Relaxed structures from a DFT study of the reaction SiHCl* → SiH* + Cl* (decomposition of an adsorbed fragment; the group's Cl moves to a surface Si atom that is two bonds from its site) bridging the two atoms of one dimer (Si and Si) on otherwise clean Si(001)-2×1

They can include metastable forms and reference structures, such as a clean host or a free molecule. Learned potentials proposed many of the starting structures, and made any amorphous part.

A slab (ClH33Si113), relaxed in r2SCAN+rVV10 with the first 64 atoms held:
147
Lattice="15.3748 0 0 0 15.3748 0 0 0 25" pbc="T T F"
H 1.922 0.789 6
H 5.766 0.789 6
H 9.609 0.789 6
H 13.453 0.789 6
H 1.922 3.055 6
H 5.766 3.055 6
H 9.609 3.055 6
H 13.453 3.055 6
H 1.922 4.633 6
H 5.766 4.633 6
H 9.609 4.633 6
H 13.453 4.633 6
H 1.922 6.899 6
H 5.766 6.899 6
H 9.609 6.899 6
H 13.453 6.899 6
H 1.922 8.476 6
H 5.766 8.476 6
H 9.609 8.476 6
H 13.453 8.476 6
H 1.922 10.742 6
H 5.766 10.742 6
H 9.609 10.742 6
H 13.453 10.742 6
H 1.922 12.32 6
H 5.766 12.32 6
H 9.609 12.32 6
H 13.453 12.32 6
H 1.922 14.586 6
H 5.766 14.586 6
H 9.609 14.586 6
H 13.453 14.586 6
Si 1.922 1.922 6.968
Si 5.766 1.922 6.968
Si 9.609 1.922 6.968
Si 13.453 1.922 6.968
Si 1.922 5.766 6.968
Si 5.766 5.766 6.968
Si 9.609 5.766 6.968
Si 13.453 5.766 6.968
Si 1.922 9.609 6.968
Si 5.766 9.609 6.968
Si 9.609 9.609 6.968
Si 13.453 9.609 6.968
Si 1.922 13.453 6.968
Si 5.766 13.453 6.968
Si 9.609 13.453 6.968
Si 13.453 13.453 6.968
Si 0 1.922 8.327
Si 3.844 1.922 8.327
Si 7.687 1.922 8.327
Si 11.531 1.922 8.327
Si 0 5.766 8.327
Si 3.844 5.766 8.327
Si 7.687 5.766 8.327
Si 11.531 5.766 8.327
Si 0 9.609 8.327
Si 3.844 9.609 8.327
Si 7.687 9.609 8.327
Si 11.531 9.609 8.327
Si 0 13.453 8.327
Si 3.844 13.453 8.327
Si 7.687 13.453 8.327
Si 11.531 13.453 8.327
Si 3.862 0 9.688
Si 7.623 0 9.682
Si 11.547 0 9.685
Si 15.313 0 9.681
Si 3.903 3.841 9.677
Si 7.671 3.841 9.682
Si 11.59 3.843 9.684
Si 15.356 3.843 9.683
Si 3.862 7.688 9.688
Si 7.635 7.688 9.686
Si 11.552 7.688 9.687
Si 15.309 7.687 9.685
Si 3.904 11.533 9.678
Si 7.67 11.534 9.682
Si 11.59 11.532 9.684
Si 15.356 11.532 9.685
Si 1.892 -0.001 10.942
Si 9.576 0.002 10.939
Si 1.951 3.843 10.938
Si 9.634 3.845 10.946
Si 1.891 7.687 10.942
Si 1.952 11.531 10.939
Si 9.633 11.535 10.943
Si 9.589 7.691 10.952
Si 13.427 0 11.138
Si 5.789 3.83 11.127
Si 13.481 3.843 11.14
Si 5.746 7.687 11.14
Si 5.791 11.54 11.132
Si 13.479 11.529 11.142
Si 5.74 15.372 11.146
Si 13.425 7.687 11.152
Si 1.924 1.923 12.267
Si 9.613 1.921 12.269
Si 1.92 5.763 12.266
Si 9.643 5.764 12.268
Si 1.921 9.611 12.268
Si 9.642 9.619 12.267
Si 1.925 13.451 12.268
Si 9.613 13.459 12.268
Si 13.458 1.919 12.547
Si 5.744 5.749 12.527
Si 5.751 9.621 12.537
Si 13.459 13.456 12.545
Si 5.77 1.921 12.555
Si 13.45 5.756 12.555
Si 13.447 9.616 12.56
Si 5.772 13.45 12.557
Si 7.783 5.758 13.748
Si 0.11 1.815 13.804
Si 7.799 1.794 13.812
Si 3.74 2.031 13.802
Si 11.432 2.019 13.802
Si 3.733 5.651 13.802
Si 11.416 5.668 13.8
Si 0.106 5.869 13.802
Si 0.105 9.503 13.804
Si 7.793 9.611 13.763
Si 3.734 9.723 13.804
Si 11.409 9.71 13.803
Si 3.741 13.343 13.804
Si 11.432 13.359 13.798
Si 0.11 13.556 13.804
Si 7.803 13.571 13.812
Si 2.857 -0.001 14.531
Si 10.538 0 14.544
Si 0.995 3.843 14.541
Si 8.735 3.789 14.546
Si 2.858 7.687 14.532
Si 0.994 11.528 14.541
Si 8.742 11.58 14.564
Si 8.445 7.679 14.908
Si 10.89 7.688 14.89
Si 3.222 3.841 15.27
Si 10.948 3.837 15.254
Si 0.636 7.685 15.255
Si 3.22 11.533 15.27
Si 10.958 11.545 15.258
Si 0.637 15.373 15.256
Si 8.313 15.371 15.283
Si 9.676 7.618 16.869
H 9.641 6.354 17.643
Cl 9.604 9.221 18.148

A slab (ClH33Si113), relaxed in r2SCAN+rVV10 with the first 64 atoms held:
147
Lattice="15.3748 0 0 0 15.3748 0 0 0 25" pbc="T T F"
H 1.922 0.789 6
H 5.766 0.789 6
H 9.609 0.789 6
H 13.453 0.789 6
H 1.922 3.055 6
H 5.766 3.055 6
H 9.609 3.055 6
H 13.453 3.055 6
H 1.922 4.633 6
H 5.766 4.633 6
H 9.609 4.633 6
H 13.453 4.633 6
H 1.922 6.899 6
H 5.766 6.899 6
H 9.609 6.899 6
H 13.453 6.899 6
H 1.922 8.476 6
H 5.766 8.476 6
H 9.609 8.476 6
H 13.453 8.476 6
H 1.922 10.742 6
H 5.766 10.742 6
H 9.609 10.742 6
H 13.453 10.742 6
H 1.922 12.32 6
H 5.766 12.32 6
H 9.609 12.32 6
H 13.453 12.32 6
H 1.922 14.586 6
H 5.766 14.586 6
H 9.609 14.586 6
H 13.453 14.586 6
Si 1.922 1.922 6.968
Si 5.766 1.922 6.968
Si 9.609 1.922 6.968
Si 13.453 1.922 6.968
Si 1.922 5.766 6.968
Si 5.766 5.766 6.968
Si 9.609 5.766 6.968
Si 13.453 5.766 6.968
Si 1.922 9.609 6.968
Si 5.766 9.609 6.968
Si 9.609 9.609 6.968
Si 13.453 9.609 6.968
Si 1.922 13.453 6.968
Si 5.766 13.453 6.968
Si 9.609 13.453 6.968
Si 13.453 13.453 6.968
Si 0 1.922 8.327
Si 3.844 1.922 8.327
Si 7.687 1.922 8.327
Si 11.531 1.922 8.327
Si 0 5.766 8.327
Si 3.844 5.766 8.327
Si 7.687 5.766 8.327
Si 11.531 5.766 8.327
Si 0 9.609 8.327
Si 3.844 9.609 8.327
Si 7.687 9.609 8.327
Si 11.531 9.609 8.327
Si 0 13.453 8.327
Si 3.844 13.453 8.327
Si 7.687 13.453 8.327
Si 11.531 13.453 8.327
Si 3.875 -0.001 9.692
Si 7.649 -0.001 9.694
Si 11.568 0.001 9.678
Si 15.325 0 9.676
Si 3.885 3.841 9.668
Si 11.56 3.85 9.706
Si 15.345 3.839 9.685
Si 7.657 3.85 9.687
Si 3.877 7.687 9.688
Si 7.651 7.685 9.695
Si 11.562 7.684 9.68
Si 15.333 7.688 9.669
Si 3.889 11.533 9.67
Si 7.651 11.53 9.677
Si 11.573 11.531 9.689
Si 15.348 11.534 9.686
Si 1.9 0 10.941
Si 9.618 0.013 10.948
Si 1.94 3.839 10.938
Si 1.905 7.686 10.937
Si 1.943 11.533 10.939
Si 9.606 11.539 10.944
Si 9.595 3.861 10.992
Si 9.615 7.673 10.964
Si 13.448 0.003 11.129
Si 5.761 3.831 11.113
Si 13.466 3.823 11.141
Si 5.758 7.683 11.149
Si 13.453 7.681 11.11
Si 5.765 11.537 11.118
Si 13.465 11.543 11.14
Si 5.76 15.37 11.152
Si 1.918 1.921 12.271
Si 9.632 1.925 12.287
Si 1.921 5.763 12.26
Si 1.925 9.608 12.262
Si 9.589 9.607 12.257
Si 1.922 13.453 12.268
Si 9.612 13.458 12.274
Si 9.612 5.797 12.357
Si 5.757 1.927 12.541
Si 5.739 5.735 12.525
Si 13.487 5.762 12.51
Si 5.753 9.627 12.528
Si 13.486 9.603 12.511
Si 13.454 13.466 12.549
Si 13.441 1.904 12.562
Si 5.765 13.44 12.55
Si 11.46 9.58 13.744
Si 0.1 1.806 13.805
Si 11.41 1.851 13.807
Si 3.735 2.033 13.802
Si 7.782 2.005 13.789
Si 3.729 5.645 13.797
Si 7.727 5.666 13.817
Si 11.497 5.718 13.785
Si 0.113 5.868 13.793
Si 0.114 9.495 13.797
Si 3.737 9.721 13.798
Si 7.78 9.694 13.766
Si 3.737 13.34 13.802
Si 7.794 13.353 13.804
Si 0.106 13.566 13.803
Si 11.431 13.582 13.809
Si 2.862 -0.001 14.535
Si 8.694 0.001 14.535
Si 0.983 3.834 14.536
Si 2.86 7.684 14.526
Si 0.983 11.532 14.531
Si 10.529 11.562 14.532
Si 8.255 7.688 14.842
Si 10.886 7.66 14.936
Si 10.817 3.81 14.979
Si 8.401 3.834 15.13
Si 8.313 11.508 15.212
Si 10.911 0.02 15.254
Si 3.208 3.841 15.266
Si 0.635 7.68 15.255
Si 3.205 11.529 15.261
Si 0.64 15.373 15.264
Si 9.522 7.638 16.779
Cl 11.685 3.81 16.873
H 9.553 6.128 16.889

A slab (ClH33Si113), relaxed in r2SCAN+rVV10 with the first 64 atoms held:
147
Lattice="15.3748 0 0 0 15.3748 0 0 0 25" pbc="T T F"
H 1.922 0.789 6
H 5.766 0.789 6
H 9.609 0.789 6
H 13.453 0.789 6
H 1.922 3.055 6
H 5.766 3.055 6
H 9.609 3.055 6
H 13.453 3.055 6
H 1.922 4.633 6
H 5.766 4.633 6
H 9.609 4.633 6
H 13.453 4.633 6
H 1.922 6.899 6
H 5.766 6.899 6
H 9.609 6.899 6
H 13.453 6.899 6
H 1.922 8.476 6
H 5.766 8.476 6
H 9.609 8.476 6
H 13.453 8.476 6
H 1.922 10.742 6
H 5.766 10.742 6
H 9.609 10.742 6
H 13.453 10.742 6
H 1.922 12.32 6
H 5.766 12.32 6
H 9.609 12.32 6
H 13.453 12.32 6
H 1.922 14.586 6
H 5.766 14.586 6
H 9.609 14.586 6
H 13.453 14.586 6
Si 1.922 1.922 6.968
Si 5.766 1.922 6.968
Si 9.609 1.922 6.968
Si 13.453 1.922 6.968
Si 1.922 5.766 6.968
Si 5.766 5.766 6.968
Si 9.609 5.766 6.968
Si 13.453 5.766 6.968
Si 1.922 9.609 6.968
Si 5.766 9.609 6.968
Si 9.609 9.609 6.968
Si 13.453 9.609 6.968
Si 1.922 13.453 6.968
Si 5.766 13.453 6.968
Si 9.609 13.453 6.968
Si 13.453 13.453 6.968
Si 0 1.922 8.327
Si 3.844 1.922 8.327
Si 7.687 1.922 8.327
Si 11.531 1.922 8.327
Si 0 5.766 8.327
Si 3.844 5.766 8.327
Si 7.687 5.766 8.327
Si 11.531 5.766 8.327
Si 0 9.609 8.327
Si 3.844 9.609 8.327
Si 7.687 9.609 8.327
Si 11.531 9.609 8.327
Si 0 13.453 8.327
Si 3.844 13.453 8.327
Si 7.687 13.453 8.327
Si 11.531 13.453 8.327
Si 7.651 -0.001 9.694
Si 11.568 0.002 9.679
Si 15.327 -0.001 9.675
Si 3.887 3.842 9.67
Si 7.656 3.847 9.68
Si 11.569 3.845 9.695
Si 15.345 3.841 9.686
Si 3.876 7.689 9.69
Si 7.65 7.686 9.695
Si 11.558 7.684 9.682
Si 15.329 7.688 9.672
Si 3.892 11.532 9.674
Si 7.651 11.531 9.678
Si 11.57 11.533 9.691
Si 15.345 11.533 9.69
Si 3.874 15.373 9.691
Si 1.901 -0.001 10.941
Si 1.941 3.842 10.938
Si 1.902 7.688 10.939
Si 1.943 11.531 10.94
Si 9.603 11.532 10.947
Si 9.618 0.007 10.954
Si 9.603 3.858 10.961
Si 9.611 7.679 10.966
Si 13.45 -0.001 11.127
Si 5.767 3.838 11.113
Si 13.465 3.831 11.144
Si 13.448 7.686 11.117
Si 5.77 11.531 11.126
Si 13.46 11.539 11.146
Si 5.76 15.366 11.149
Si 5.758 7.692 11.151
Si 1.918 1.922 12.267
Si 9.638 1.935 12.273
Si 1.919 5.765 12.262
Si 9.609 5.771 12.318
Si 1.924 9.609 12.266
Si 9.583 9.61 12.27
Si 1.922 13.452 12.268
Si 9.61 13.454 12.279
Si 5.744 1.927 12.53
Si 5.74 5.745 12.526
Si 13.477 5.769 12.521
Si 5.769 9.626 12.55
Si 13.471 9.603 12.528
Si 13.451 1.904 12.552
Si 5.766 13.439 12.553
Si 13.452 13.465 12.552
Si 0.103 1.806 13.803
Si 11.419 1.844 13.795
Si 3.731 2.033 13.802
Si 7.775 1.962 13.765
Si 3.729 5.652 13.797
Si 7.748 5.747 13.788
Si 11.466 5.758 13.774
Si 0.11 5.872 13.797
Si 0.109 9.495 13.801
Si 11.439 9.58 13.763
Si 3.74 9.721 13.801
Si 7.801 9.693 13.795
Si 3.738 13.338 13.803
Si 7.792 13.339 13.816
Si 0.106 13.564 13.803
Si 11.428 13.575 13.816
Si 0.981 3.838 14.536
Si 2.858 7.689 14.53
Si 0.981 11.53 14.535
Si 10.513 11.565 14.549
Si 8.713 15.35 14.539
Si 2.86 15.372 14.534
Si 8.302 7.712 14.928
Si 8.474 3.849 14.956
Si 10.877 3.816 14.96
Si 10.84 7.673 14.975
Si 8.3 11.514 15.248
Si 10.926 0.022 15.254
Si 3.206 3.844 15.264
Si 0.634 7.683 15.26
Si 3.204 11.529 15.262
Si 0.639 15.373 15.263
Cl 11.674 3.806 16.879
Si 9.542 7.646 16.896
H 9.543 6.135 17.009

A slab (ClH33Si113), relaxed in r2SCAN+rVV10 with the first 64 atoms held:
147
Lattice="15.3748 0 0 0 15.3748 0 0 0 25" pbc="T T F"
H 1.922 0.789 6
H 5.766 0.789 6
H 9.609 0.789 6
H 13.453 0.789 6
H 1.922 3.055 6
H 5.766 3.055 6
H 9.609 3.055 6
H 13.453 3.055 6
H 1.922 4.633 6
H 5.766 4.633 6
H 9.609 4.633 6
H 13.453 4.633 6
H 1.922 6.899 6
H 5.766 6.899 6
H 9.609 6.899 6
H 13.453 6.899 6
H 1.922 8.476 6
H 5.766 8.476 6
H 9.609 8.476 6
H 13.453 8.476 6
H 1.922 10.742 6
H 5.766 10.742 6
H 9.609 10.742 6
H 13.453 10.742 6
H 1.922 12.32 6
H 5.766 12.32 6
H 9.609 12.32 6
H 13.453 12.32 6
H 1.922 14.586 6
H 5.766 14.586 6
H 9.609 14.586 6
H 13.453 14.586 6
Si 1.922 1.922 6.968
Si 5.766 1.922 6.968
Si 9.609 1.922 6.968
Si 13.453 1.922 6.968
Si 1.922 5.766 6.968
Si 5.766 5.766 6.968
Si 9.609 5.766 6.968
Si 13.453 5.766 6.968
Si 1.922 9.609 6.968
Si 5.766 9.609 6.968
Si 9.609 9.609 6.968
Si 13.453 9.609 6.968
Si 1.922 13.453 6.968
Si 5.766 13.453 6.968
Si 9.609 13.453 6.968
Si 13.453 13.453 6.968
Si 0 1.922 8.327
Si 3.844 1.922 8.327
Si 7.687 1.922 8.327
Si 11.531 1.922 8.327
Si 0 5.766 8.327
Si 3.844 5.766 8.327
Si 7.687 5.766 8.327
Si 11.531 5.766 8.327
Si 0 9.609 8.327
Si 3.844 9.609 8.327
Si 7.687 9.609 8.327
Si 11.531 9.609 8.327
Si 0 13.453 8.327
Si 3.844 13.453 8.327
Si 7.687 13.453 8.327
Si 11.531 13.453 8.327
Si 7.651 0 9.694
Si 15.327 0 9.674
Si 3.89 3.84 9.67
Si 7.657 3.849 9.683
Si 11.571 3.848 9.695
Si 15.348 3.841 9.687
Si 3.875 7.685 9.687
Si 7.651 7.687 9.695
Si 11.559 7.689 9.682
Si 15.33 7.686 9.67
Si 3.886 11.533 9.671
Si 7.651 11.53 9.677
Si 11.564 11.532 9.697
Si 15.343 11.534 9.687
Si 3.877 15.373 9.693
Si 11.569 15.372 9.678
Si 9.619 -0.001 10.949
Si 1.944 3.84 10.939
Si 1.903 7.686 10.937
Si 1.94 11.532 10.939
Si 1.901 15.372 10.941
Si 9.608 3.865 10.966
Si 9.611 7.709 10.968
Si 9.593 11.545 10.96
Si 5.766 3.829 11.118
Si 13.465 3.831 11.143
Si 5.756 7.675 11.146
Si 13.45 7.688 11.114
Si 5.765 11.533 11.115
Si 13.463 11.545 11.144
Si 13.451 15.372 11.126
Si 5.763 15.367 11.155
Si 1.923 1.919 12.267
Si 9.616 1.929 12.272
Si 1.924 5.763 12.262
Si 9.59 5.801 12.309
Si 1.92 9.608 12.262
Si 9.607 9.629 12.297
Si 1.92 13.451 12.271
Si 9.632 13.46 12.29
Si 5.764 1.923 12.547
Si 13.454 1.906 12.549
Si 5.752 5.733 12.534
Si 13.483 5.767 12.519
Si 5.742 9.619 12.518
Si 13.477 9.604 12.52
Si 5.762 13.433 12.55
Si 13.448 13.47 12.555
Si 0.107 1.804 13.802
Si 11.431 1.792 13.808
Si 3.738 2.028 13.801
Si 7.796 1.994 13.793
Si 3.735 5.645 13.798
Si 7.762 5.653 13.801
Si 11.477 5.8 13.789
Si 0.115 5.873 13.796
Si 0.109 9.499 13.796
Si 7.751 9.636 13.775
Si 11.457 9.636 13.755
Si 3.732 9.718 13.794
Si 3.736 13.334 13.804
Si 7.785 13.341 13.814
Si 11.421 13.524 13.798
Si 0.102 13.564 13.803
Si 0.984 3.836 14.531
Si 10.53 3.81 14.54
Si 2.86 7.682 14.525
Si 0.982 11.533 14.535
Si 8.703 15.348 14.536
Si 2.863 15.369 14.535
Si 8.253 7.67 14.879
Si 10.86 7.73 14.963
Si 10.85 11.556 14.952
Si 8.445 11.471 15.077
Si 8.312 3.823 15.213
Si 3.205 3.838 15.261
Si 0.636 7.687 15.256
Si 3.207 11.524 15.264
Si 10.921 15.349 15.252
Si 0.641 15.37 15.262
Si 9.509 7.79 16.833
Cl 11.695 11.541 16.853
H 9.555 6.29 17.064

A slab (ClH33Si113), relaxed in r2SCAN+rVV10 with the first 64 atoms held:
147
Lattice="15.3748 0 0 0 15.3748 0 0 0 25" pbc="T T F"
H 1.922 0.789 6
H 5.766 0.789 6
H 9.609 0.789 6
H 13.453 0.789 6
H 1.922 3.055 6
H 5.766 3.055 6
H 9.609 3.055 6
H 13.453 3.055 6
H 1.922 4.633 6
H 5.766 4.633 6
H 9.609 4.633 6
H 13.453 4.633 6
H 1.922 6.899 6
H 5.766 6.899 6
H 9.609 6.899 6
H 13.453 6.899 6
H 1.922 8.476 6
H 5.766 8.476 6
H 9.609 8.476 6
H 13.453 8.476 6
H 1.922 10.742 6
H 5.766 10.742 6
H 9.609 10.742 6
H 13.453 10.742 6
H 1.922 12.32 6
H 5.766 12.32 6
H 9.609 12.32 6
H 13.453 12.32 6
H 1.922 14.586 6
H 5.766 14.586 6
H 9.609 14.586 6
H 13.453 14.586 6
Si 1.922 1.922 6.968
Si 5.766 1.922 6.968
Si 9.609 1.922 6.968
Si 13.453 1.922 6.968
Si 1.922 5.766 6.968
Si 5.766 5.766 6.968
Si 9.609 5.766 6.968
Si 13.453 5.766 6.968
Si 1.922 9.609 6.968
Si 5.766 9.609 6.968
Si 9.609 9.609 6.968
Si 13.453 9.609 6.968
Si 1.922 13.453 6.968
Si 5.766 13.453 6.968
Si 9.609 13.453 6.968
Si 13.453 13.453 6.968
Si 0 1.922 8.327
Si 3.844 1.922 8.327
Si 7.687 1.922 8.327
Si 11.531 1.922 8.327
Si 0 5.766 8.327
Si 3.844 5.766 8.327
Si 7.687 5.766 8.327
Si 11.531 5.766 8.327
Si 0 9.609 8.327
Si 3.844 9.609 8.327
Si 7.687 9.609 8.327
Si 11.531 9.609 8.327
Si 0 13.453 8.327
Si 3.844 13.453 8.327
Si 7.687 13.453 8.327
Si 11.531 13.453 8.327
Si 3.873 0.001 9.69
Si 7.652 0 9.694
Si 15.327 0.001 9.674
Si 3.891 3.842 9.672
Si 7.655 3.847 9.683
Si 11.566 3.845 9.696
Si 15.346 3.841 9.688
Si 3.876 7.686 9.69
Si 7.65 7.687 9.696
Si 11.559 7.689 9.682
Si 15.329 7.687 9.672
Si 3.888 11.532 9.672
Si 7.652 11.53 9.674
Si 11.572 11.532 9.69
Si 15.344 11.533 9.688
Si 11.568 15.373 9.679
Si 1.9 -0.001 10.941
Si 1.943 3.841 10.939
Si 1.902 7.686 10.938
Si 1.941 11.531 10.939
Si 9.602 11.535 10.943
Si 9.619 -0.001 10.953
Si 9.603 3.861 10.966
Si 9.611 7.7 10.967
Si 5.759 0.003 11.148
Si 5.768 3.837 11.123
Si 13.462 3.831 11.143
Si 13.448 7.686 11.117
Si 5.769 11.529 11.117
Si 13.463 11.539 11.147
Si 13.45 15.373 11.127
Si 5.758 7.676 11.151
Si 1.921 1.921 12.269
Si 9.613 1.927 12.278
Si 1.924 5.764 12.264
Si 9.586 5.79 12.308
Si 1.92 9.609 12.264
Si 9.607 9.629 12.281
Si 9.638 13.446 12.273
Si 1.919 13.451 12.268
Si 5.764 1.93 12.55
Si 5.763 5.739 12.547
Si 13.479 5.765 12.521
Si 5.747 9.619 12.53
Si 13.47 9.6 12.528
Si 5.746 13.442 12.532
Si 13.453 1.907 12.552
Si 13.451 13.468 12.553
Si 0.106 1.805 13.804
Si 11.428 1.799 13.814
Si 3.737 2.033 13.803
Si 7.79 2.026 13.806
Si 3.737 5.649 13.799
Si 7.777 5.672 13.813
Si 11.467 5.794 13.782
Si 0.112 5.873 13.797
Si 0.108 9.496 13.8
Si 7.773 9.615 13.77
Si 11.439 9.616 13.757
Si 3.732 9.718 13.799
Si 3.732 13.339 13.802
Si 7.776 13.404 13.77
Si 11.419 13.53 13.796
Si 0.104 13.562 13.802
Si 2.861 0 14.534
Si 8.712 0.017 14.538
Si 0.982 3.838 14.534
Si 2.858 7.682 14.53
Si 0.982 11.53 14.535
Si 10.521 3.811 14.551
Si 8.303 7.666 14.934
Si 10.842 7.709 14.977
Si 8.474 11.512 14.956
Si 10.874 11.556 14.955
Si 8.305 3.843 15.24
Si 3.204 3.843 15.263
Si 0.634 7.684 15.26
Si 3.207 11.527 15.263
Si 0.639 15.37 15.263
Si 10.925 15.352 15.254
Si 9.55 7.703 16.901
Cl 11.659 11.535 16.877
H 9.576 6.196 17.067

A slab (ClH33Si113), relaxed in r2SCAN+rVV10 with the first 64 atoms held:
147
Lattice="15.3748 0 0 0 15.3748 0 0 0 25" pbc="T T F"
H 1.922 0.789 6
H 5.766 0.789 6
H 9.609 0.789 6
H 13.453 0.789 6
H 1.922 3.055 6
H 5.766 3.055 6
H 9.609 3.055 6
H 13.453 3.055 6
H 1.922 4.633 6
H 5.766 4.633 6
H 9.609 4.633 6
H 13.453 4.633 6
H 1.922 6.899 6
H 5.766 6.899 6
H 9.609 6.899 6
H 13.453 6.899 6
H 1.922 8.476 6
H 5.766 8.476 6
H 9.609 8.476 6
H 13.453 8.476 6
H 1.922 10.742 6
H 5.766 10.742 6
H 9.609 10.742 6
H 13.453 10.742 6
H 1.922 12.32 6
H 5.766 12.32 6
H 9.609 12.32 6
H 13.453 12.32 6
H 1.922 14.586 6
H 5.766 14.586 6
H 9.609 14.586 6
H 13.453 14.586 6
Si 1.922 1.922 6.968
Si 5.766 1.922 6.968
Si 9.609 1.922 6.968
Si 13.453 1.922 6.968
Si 1.922 5.766 6.968
Si 5.766 5.766 6.968
Si 9.609 5.766 6.968
Si 13.453 5.766 6.968
Si 1.922 9.609 6.968
Si 5.766 9.609 6.968
Si 9.609 9.609 6.968
Si 13.453 9.609 6.968
Si 1.922 13.453 6.968
Si 5.766 13.453 6.968
Si 9.609 13.453 6.968
Si 13.453 13.453 6.968
Si 0 1.922 8.327
Si 3.844 1.922 8.327
Si 7.687 1.922 8.327
Si 11.531 1.922 8.327
Si 0 5.766 8.327
Si 3.844 5.766 8.327
Si 7.687 5.766 8.327
Si 11.531 5.766 8.327
Si 0 9.609 8.327
Si 3.844 9.609 8.327
Si 7.687 9.609 8.327
Si 11.531 9.609 8.327
Si 0 13.453 8.327
Si 3.844 13.453 8.327
Si 7.687 13.453 8.327
Si 11.531 13.453 8.327
Si 3.86 0.003 9.682
Si 15.361 3.84 9.685
Si 3.92 3.851 9.693
Si 7.677 3.851 9.698
Si 11.578 3.851 9.701
Si 3.853 7.679 9.679
Si 7.617 7.676 9.672
Si 11.546 7.678 9.681
Si 15.316 7.68 9.674
Si 3.896 11.537 9.671
Si 7.655 11.546 9.666
Si 11.601 11.539 9.666
Si 15.367 11.542 9.675
Si 7.652 15.364 9.707
Si 11.55 15.368 9.698
Si 15.302 15.366 9.697
Si 1.891 0.001 10.942
Si 1.959 3.842 10.942
Si 9.57 7.649 10.923
Si 1.889 7.685 10.94
Si 1.952 11.534 10.941
Si 9.632 11.581 10.886
Si 9.626 3.872 10.993
Si 9.612 15.341 11.002
Si 5.739 0.016 11.134
Si 13.483 3.825 11.14
Si 5.729 7.668 11.125
Si 13.435 7.664 11.123
Si 5.774 11.549 11.117
Si 13.492 11.557 11.114
Si 5.812 3.87 11.169
Si 13.41 15.345 11.178
Si 9.563 9.634 12.093
Si 1.928 1.922 12.272
Si 9.621 1.922 12.278
Si 1.936 5.765 12.267
Si 1.914 9.609 12.265
Si 1.919 13.455 12.27
Si 9.625 5.798 12.367
Si 9.63 13.4 12.357
Si 13.474 5.74 12.548
Si 5.708 9.603 12.475
Si 13.5 9.625 12.457
Si 5.748 13.472 12.531
Si 5.772 1.936 12.555
Si 13.455 1.905 12.563
Si 5.8 5.797 12.609
Si 13.42 13.412 12.62
Si 11.402 9.596 13.491
Si 7.768 9.643 13.583
Si 0.114 1.81 13.811
Si 7.807 1.861 13.799
Si 3.745 2.032 13.81
Si 11.424 1.97 13.811
Si 11.468 5.623 13.831
Si 3.743 5.665 13.813
Si 0.121 5.866 13.799
Si 0.096 9.502 13.796
Si 3.73 9.717 13.796
Si 3.737 13.348 13.802
Si 0.108 13.552 13.811
Si 7.769 13.557 13.779
Si 7.822 5.918 13.966
Si 11.413 13.249 14.002
Si 2.862 0.001 14.543
Si 1 3.839 14.544
Si 2.844 7.692 14.538
Si 1 11.523 14.532
Si 8.732 3.866 14.591
Si 10.497 15.325 14.574
Si 10.992 7.72 14.766
Si 8.232 11.54 14.837
Si 8.618 7.966 14.975
Si 10.573 11.144 15.053
Si 8.278 0.01 15.21
Si 3.223 3.846 15.268
Si 10.949 3.798 15.257
Si 0.617 7.687 15.258
Si 3.221 11.528 15.261
Si 0.639 15.369 15.265
Si 10.198 9.081 16.482
Cl 7.378 11.421 16.74
H 10.184 8.942 17.971
